Relaxed surfaces of CsSi4Nb16Te16 (C2/m)

Miller indices refer to the conventional cell with roughly a = 40.8 Å, b = 4.8 Å, c = 10.3 Å, beta = 104.7°. A slab's termination, or an adsorbate's site, needn't be the most stable one. Unless it was free, the lattice is the bulk crystal's, which may come from another functional.

A (110) slab (3 Cs, 48 Nb, 12 Si and 48 Te atoms), relaxed in r2SCAN+rVV10 with the first 43 atoms held:
111
Lattice="10.4221 0 0 5.0974 19.8375 0 0 0 30.4259" pbc="T T F"
Te 6.945 15.606 12.396
Nb 9.766 16.01 12.445
Te 12.271 17.371 12.613
Te 3.249 0.689 13.001
Nb 5.753 2.051 13.169
Te 8.574 2.455 13.219
Nb 2.843 3.495 13.347
Si 10.493 13.683 13.38
Nb 7.222 4.954 13.526
Te 11.903 5.964 13.651
Nb 4.287 6.39 13.703
Te 6.77 7.731 13.868
Te 11.75 9.829 14.127
Nb 9.472 11.492 14.331
Te 6.753 12.265 14.427
Nb 12.565 12.521 14.458
Si 5.026 4.082 14.64
Nb 8.429 14.54 14.707
Te 3.818 14.799 14.739
Nb 11.515 15.583 14.835
Te 9.209 17.231 15.038
Cs 5.097 18.653 15.213
Te 6.311 0.238 15.388
Nb 4.004 1.885 15.591
Te 1.279 2.669 15.687
Nb 7.09 2.928 15.719
Si 10.493 13.386 15.786
Nb 2.954 4.948 15.968
Te 8.766 5.203 15.999
Nb 6.048 5.976 16.095
Te 3.77 7.639 16.299
Te 8.749 9.737 16.558
Nb 11.233 11.078 16.723
Te 3.617 11.504 16.775
Nb 8.297 12.515 16.899
Si 5.026 3.786 17.046
Nb 12.677 13.974 17.079
Te 6.945 15.013 17.207
Nb 9.766 15.417 17.257
Te 12.271 16.779 17.424
Te 3.249 0.097 17.813
Nb 5.753 1.458 17.981
Te 8.574 1.863 18.03
Te 3.388 1.449 7.938
Te 8.447 3.252 8.087
Te 12.056 6.477 8.47
Nb 5.818 2.585 8.599
Te 6.656 8.231 8.645
Si 10.48 14.298 8.593
Nb 2.794 4.015 8.778
Nb 7.291 5.587 8.971
Nb 4.236 7.039 9.156
Te 11.761 10.493 9.334
Si 5.036 4.72 9.608
Nb 9.507 12.142 9.552
Te 6.801 12.853 9.644
Nb 12.506 13.168 9.694
Nb 8.454 15.079 9.943
Te 14.152 15.444 9.924
Nb 11.442 16.151 10.069
Te 9.164 17.769 10.243
Cs 5.466 19.35 10.305
Te 6.374 0.776 10.61
Nb 4.043 2.505 10.772
Te 1.229 3.243 10.928
Nb 7.075 3.552 10.905
Si 10.488 13.98 11.043
Nb 2.99 5.514 11.155
Te 8.827 5.838 11.247
Nb 6.027 6.546 11.284
Te 3.742 8.275 11.563
Te 8.759 10.342 11.673
Nb 11.24 11.675 11.894
Te 3.608 12.143 11.902
Nb 8.296 13.108 12.075
Si 5.031 4.374 12.217
Nb 12.672 14.594 12.253
Nb 2.847 2.875 18.173
Si 10.489 13.094 18.209
Nb 7.224 4.36 18.351
Te 1.49 5.326 18.524
Nb 4.279 5.793 18.532
Te 6.761 7.126 18.753
Te 11.777 9.193 18.863
Nb 9.492 10.922 19.142
Te 6.692 11.63 19.179
Nb 12.529 11.954 19.271
Si 5.032 3.488 19.383
Nb 8.444 13.916 19.521
Te 3.868 14.225 19.498
Nb 11.476 14.963 19.654
Te 9.145 16.692 19.816
Cs 4.728 17.956 20.121
Te 11.453 19.537 20.183
Nb 4.078 1.318 20.357
Te 1.367 2.024 20.502
Nb 7.065 2.389 20.483
Nb 3.014 4.3 20.732
Te 8.719 4.615 20.782
Si 10.484 12.748 20.817
Nb 6.012 5.326 20.874
Te 3.759 6.975 21.092
Nb 11.284 10.429 21.27
Nb 8.228 11.881 21.455
Nb 12.726 13.453 21.648
Si 5.039 3.17 21.833
Te 8.864 9.237 21.781
Nb 9.701 14.883 21.827
Te 3.463 10.991 21.956
Te 7.073 14.217 22.339
Te 12.132 16.02 22.488

A (51-1) slab (3 Cs, 48 Nb, 12 Si and 48 Te atoms), relaxed in r2SCAN+rVV10 with the first 56 atoms held:
111
Lattice="11.4944 0 0 1.555 21.5429 0 0 0 30.8096" pbc="T T F"
Te 1.683 1.178 12.511
Te 7.587 14.557 12.5
Nb 3.482 9.292 12.749
Te 11.373 4.685 12.961
Nb 10.084 9.72 12.993
Nb 7.405 19.696 13.05
Si 0.98 8.695 13.202
Te 8.565 7.335 13.28
Te 3.844 15.123 13.269
Nb 2.532 20.11 13.311
Nb 2.15 6.367 13.369
Si 4.914 19.091 13.513
Te 12.506 17.728 13.595
Nb 6.096 16.783 13.678
Nb 1.394 11.197 13.765
Nb 3.775 0.056 14.074
Te 7.725 11.023 14.139
Te 4.707 7.222 14.291
Cs 7.405 3.568 14.362
Te 11.658 21.456 14.433
Te 8.64 17.655 14.585
Nb 11.036 7.08 14.65
Nb 10.27 11.896 15.047
Nb 3.477 17.482 14.959
Te 3.86 10.951 15.129
Si 11.452 9.587 15.211
Nb 1.167 0.769 15.355
Nb 2.34 8.569 15.413
Te 7.8 21.343 15.445
Te 1.027 13.556 15.456
Si 3.892 19.983 15.522
Nb 8.96 8.983 15.674
Nb 6.282 18.958 15.731
Te 3.437 2.451 15.764
Nb 12.884 19.387 15.976
Te 1.633 5.958 16.213
Te 8.779 14.122 16.225
Te 11.133 2.962 16.528
Te 5.542 16.341 16.517
Nb 1.437 11.076 16.766
Te 9.328 6.469 16.978
Nb 8.039 11.504 17.011
Nb 5.361 21.48 17.067
Si 10.429 10.479 17.22
Nb 10.426 0.351 17.328
Te 6.521 9.119 17.297
Te 1.8 16.907 17.286
Nb 11.599 8.151 17.387
Si 2.869 20.875 17.531
Te 10.461 19.512 17.612
Nb 4.051 18.567 17.695
Nb 10.844 12.981 17.782
Nb 1.73 1.839 18.091
Te 5.681 12.807 18.157
Te 2.663 9.006 18.309
Cs 5.361 5.352 18.379
Te 1.351 10.492 8.228
Te 5.299 20.894 8.532
Nb 0.674 7.899 9.054
Si 3.023 6.897 9.216
Te 10.656 5.528 9.312
Nb 4.621 18.294 9.356
Si 6.953 17.273 9.532
Te 3.084 15.962 9.632
Nb 3.384 9.359 9.776
Te 9.801 9.179 10.079
Nb 7.312 19.739 10.086
Te 2.241 19.603 10.377
Cs 9.912 1.381 10.714
Nb 1.61 5.351 10.683
Nb 0.815 10.1 11.009
Nb 5.523 15.739 10.993
Te 5.838 9.174 11.12
Si 1.977 7.821 11.257
Nb 4.767 20.503 11.322
Nb 4.336 6.849 11.412
Te 3.095 11.734 11.374
Te 9.771 19.502 11.41
Si 5.908 18.21 11.565
Te 5.499 0.618 11.676
Nb 11.012 7.174 11.655
Nb 8.244 17.174 11.751
Nb 3.441 17.59 11.957
Te 3.7 4.247 12.194
Te 10.819 12.345 12.196
Te 6.614 19.438 18.616
Nb 9.004 8.923 18.681
Te 8.073 1.791 18.831
Nb 8.253 13.652 18.834
Nb 1.463 19.305 18.979
Te 1.885 12.757 19.13
Nb 10.716 2.513 19.182
Te 4.286 1.588 19.435
Nb 11.754 10.374 19.409
Si 9.319 11.478 19.388
Nb 6.948 10.713 19.473
Si 0.213 0.305 19.704
Nb 4.209 20.761 19.716
Nb 10.897 21.083 19.809
Te 10.177 15.336 19.85
Te 1.23 4.187 20.041
Te 11.1 7.689 20.234
Te 3.553 18.051 20.525
Nb 11.033 12.845 20.584
Nb 1.928 1.659 20.893
Te 7.22 8.61 21.244
Nb 9.681 9.839 21.235
Nb 2.154 20.207 21.549
Te 11.159 19.084 21.648
Te 11.729 11.083 22.553
Te 4.216 21.436 22.85

A (71-2) slab (4 Cs, 64 Nb, 16 Si and 64 Te atoms), relaxed in r2SCAN+rVV10 with the first 94 atoms held:
148
Lattice="14.2346 0 0 -1.2208 21.5644 0 0 0 33.1338" pbc="T T F"
Nb 2.561 5.026 12.455
Nb 1.126 9.715 12.524
Te 8.775 19.112 12.494
Te 12.716 19.726 12.609
Te 3.104 13.926 12.658
Nb 13.864 5.384 12.934
Nb 12.42 10.058 13.001
Te 6.952 13.848 12.988
Si 3.555 17.993 13.114
Nb 11.363 6.994 13.293
Nb 5.98 18.914 13.36
Si -0.447 7.915 13.538
Te 10.391 12.06 13.665
Nb 4.922 15.849 13.652
Nb 3.478 20.523 13.718
Te 4.627 6.182 14.044
Te 0.004 11.982 13.994
Nb 1.982 16.192 14.129
Te 8.567 6.796 14.158
Nb 0.547 20.882 14.197
Nb 9.794 9.358 14.264
Nb 1.889 7.201 14.425
Te 3.117 9.76 14.532
Nb -0.529 17.803 14.476
Te 11.66 4.526 14.698
Te 7.064 10.335 14.671
Si 1.904 18.717 14.734
Te 13.943 1.282 14.847
Cs 7.631 2.896 14.947
Te 1.319 4.509 15.046
Te 3.601 1.265 15.195
Si 12.136 8.639 15.159
Te 6.977 17.021 15.222
Nb 0.335 9.552 15.417
Te 10.924 17.596 15.361
Nb 12.151 20.155 15.468
Nb 4.247 17.998 15.63
Nb 13.494 6.474 15.696
Te 5.473 20.56 15.735
Nb 12.059 11.163 15.764
Te 9.414 21.174 15.85
Te -0.198 15.374 15.899
Nb 10.563 6.832 16.175
Nb 9.118 11.506 16.241
Te 3.65 15.296 16.228
Si 0.253 19.441 16.355
Nb 8.061 8.441 16.533
Nb 2.678 20.362 16.6
Si 10.485 9.363 16.779
Te 7.089 13.507 16.905
Nb 1.62 17.297 16.892
Nb 1.397 0.407 16.959
Te 10.937 13.429 17.235
Te 1.325 7.63 17.284
Nb 12.7 0.765 17.438
Te 5.265 8.244 17.399
Nb 12.915 17.64 17.369
Nb 6.492 10.805 17.504
Nb 12.822 8.649 17.666
Nb 10.404 19.251 17.717
Te -0.185 11.208 17.773
Te 8.358 5.973 17.939
Te 3.762 11.782 17.912
Si 12.837 20.165 17.975
Te 10.641 2.729 18.088
Cs 4.329 4.343 18.187
Te 12.251 5.957 18.287
Te 0.299 2.713 18.436
Si 8.834 10.086 18.399
Te 3.675 18.469 18.462
Te 7.622 19.044 18.601
Nb 10.07 0.038 18.709
Nb 11.268 11 18.658
Nb 10.192 7.922 18.937
Nb 0.945 19.446 18.87
Te 3.392 0.443 18.975
Nb 8.757 12.611 19.005
Te 7.333 1.057 19.09
Te 10.735 16.822 19.14
Nb 7.261 8.28 19.416
Nb 5.816 12.954 19.482
Te 0.348 16.744 19.469
Si 11.186 20.889 19.595
Nb 0.596 0.245 19.841
Nb 4.759 9.889 19.774
Si 7.183 10.81 20.02
Te 3.787 14.955 20.146
Nb 12.553 18.745 20.133
Nb 12.33 1.855 20.199
Te 12.257 9.077 20.525
Te 7.635 14.877 20.475
Te 1.963 9.691 20.64
Nb 9.613 19.088 20.61
Nb 9.398 2.213 20.678
Te -0.117 7.297 8.08
Te 5.146 19.919 8.432
Te 3.324 14.738 8.937
Nb 4.564 17.251 9.069
Te 1.868 18.239 9.356
Nb 1.317 8.754 9.892
Si 6.864 16.529 9.928
Nb 0.216 5.585 10.186
Te -0.587 10.684 10.425
Te 3.563 10.183 10.518
Nb 6.758 19.008 10.531
Te 11.787 5.328 10.928
Nb 5.28 14.795 10.943
Nb 3.875 19.429 10.945
Nb 13.138 7.9 11.056
Te 1.01 3.149 11.195
Nb 2.788 16.343 11.234
Te 10.371 8.884 11.418
Si 5.167 17.283 11.547
Te 1.816 21.425 11.608
Si 1.366 7.117 11.793
Te 5.731 21.353 11.918
Cs 11.614 1.236 11.998
Te -0.024 16.165 12.113
Nb 1.231 18.719 12.213
Nb 3.556 8.159 12.379
Nb 7.481 16.571 12.415
Nb 3.258 12.232 20.719
Nb 7.183 20.644 20.755
Nb 9.508 10.085 20.92
Te 10.763 12.638 21.021
Cs 0.345 6.003 21.136
Te 5.008 7.451 21.216
Si 10.593 0.122 21.341
Te 8.923 7.378 21.526
Si 5.571 11.521 21.586
Te 0.368 19.919 21.716
Te 10.949 4.09 21.939
Nb 7.951 12.46 21.9
Nb 11.835 20.903 22.078
Te 0.172 1.911 22.206
Nb 6.864 9.374 22.189
Nb 5.458 14.009 22.191
Nb 3.981 9.795 22.603
Te 7.175 18.62 22.616
Te 11.326 18.119 22.709
Nb 11.744 1.654 22.948
Si 3.875 12.274 23.206
Nb 9.422 20.049 23.242
Te 8.871 10.564 23.778
Nb 6.174 11.552 24.065
Te 7.414 14.065 24.197
Te 5.592 8.884 24.702
Te 10.855 21.506 25.054

A (51-1) slab (3 Cs, 48 Nb, 12 Si and 48 Te atoms), relaxed in r2SCAN+rVV10 with the first 73 atoms held:
111
Lattice="11.4944 0 0 1.555 21.5429 0 0 0 32.8947" pbc="T T F"
Cs 9.45 1.784 12.43
Te 2.208 19.672 12.501
Nb 1.586 5.296 12.718
Nb 5.521 15.698 13.027
Nb 0.82 10.112 13.115
Te 5.904 9.167 13.197
Si 2.002 7.804 13.279
Nb 4.766 20.527 13.423
Nb 4.384 6.785 13.481
Te 3.072 11.772 13.524
Te 9.845 19.559 13.513
Si 5.936 18.199 13.59
Nb 11.005 7.199 13.742
Te 5.482 0.667 13.832
Nb 8.326 17.174 13.799
Nb 3.434 17.603 14.044
Te 3.678 4.174 14.281
Te 10.823 12.338 14.292
Te 1.683 1.178 14.596
Te 7.587 14.557 14.585
Nb 3.482 9.292 14.834
Te 11.373 4.685 15.046
Nb 10.084 9.72 15.078
Nb 7.405 19.696 15.135
Si 0.98 8.695 15.287
Te 8.565 7.335 15.365
Te 3.844 15.123 15.354
Nb 2.532 20.11 15.396
Nb 2.15 6.367 15.454
Si 4.914 19.091 15.598
Te 12.506 17.728 15.68
Nb 6.096 16.783 15.763
Nb 1.394 11.197 15.85
Nb 3.775 0.056 16.159
Te 7.725 11.023 16.225
Cs 7.405 3.568 16.447
Te 4.707 7.222 16.376
Te 11.658 21.456 16.518
Nb 11.036 7.08 16.735
Te 8.64 17.655 16.67
Nb 3.477 17.482 17.044
Nb 10.27 11.896 17.132
Te 3.86 10.951 17.214
Si 11.452 9.587 17.296
Nb 1.167 0.769 17.44
Nb 2.34 8.569 17.499
Te 1.027 13.556 17.541
Te 7.8 21.343 17.53
Si 3.892 19.983 17.607
Te 3.437 2.451 17.849
Nb 8.96 8.983 17.759
Nb 6.282 18.958 17.816
Nb 12.884 19.387 18.061
Te 1.633 5.958 18.298
Te 8.779 14.122 18.31
Te 11.133 2.962 18.614
Te 5.542 16.341 18.602
Nb 1.437 11.076 18.851
Te 9.328 6.469 19.063
Nb 8.039 11.504 19.096
Nb 5.361 21.48 19.153
Si 10.429 10.479 19.305
Nb 10.426 0.351 19.413
Te 6.521 9.119 19.382
Te 1.8 16.907 19.371
Nb 11.599 8.151 19.472
Si 2.869 20.875 19.616
Te 10.461 19.512 19.698
Nb 4.051 18.567 19.78
Nb 10.844 12.981 19.867
Nb 1.73 1.839 20.176
Te 2.663 9.006 20.394
Cs 5.361 5.352 20.465
Te 0.667 7.221 7.947
Te 5.2 9.595 9.164
Nb 2.714 8.461 9.258
Nb 1.392 5.467 9.917
Te 1.314 10.614 10.282
Te 5.342 20.887 10.636
Te 2.105 2.939 10.755
Nb 5.47 7.592 11.002
Si 3.104 6.827 11.106
Nb 0.66 7.91 11.092
Te 10.526 5.54 11.373
Nb 4.611 18.309 11.451
Nb 4.093 4.62 11.628
Si 6.976 17.273 11.603
Te 3.063 15.979 11.715
Nb 3.411 9.37 11.826
Te 6.738 5.338 11.976
Te 9.754 9.234 12.192
Nb 7.36 19.752 12.206
Nb 9.006 8.927 20.689
Te 6.611 19.445 20.702
Te 8.073 1.798 20.919
Nb 1.46 19.308 21.068
Te 1.808 12.699 21.179
Nb 10.718 2.516 21.266
Si 9.39 11.406 21.292
Nb 11.755 10.369 21.444
Te 4.285 1.595 21.521
Si 0.212 0.309 21.789
Nb 4.211 20.769 21.802
Nb 10.896 21.087 21.893
Te 1.211 4.196 22.139
Te 11.024 7.791 22.258
Te 3.557 18.065 22.613
Nb 1.924 1.669 22.978
Nb 2.157 20.217 23.637
Te 11.166 19.084 23.73
Te 4.204 21.458 24.948
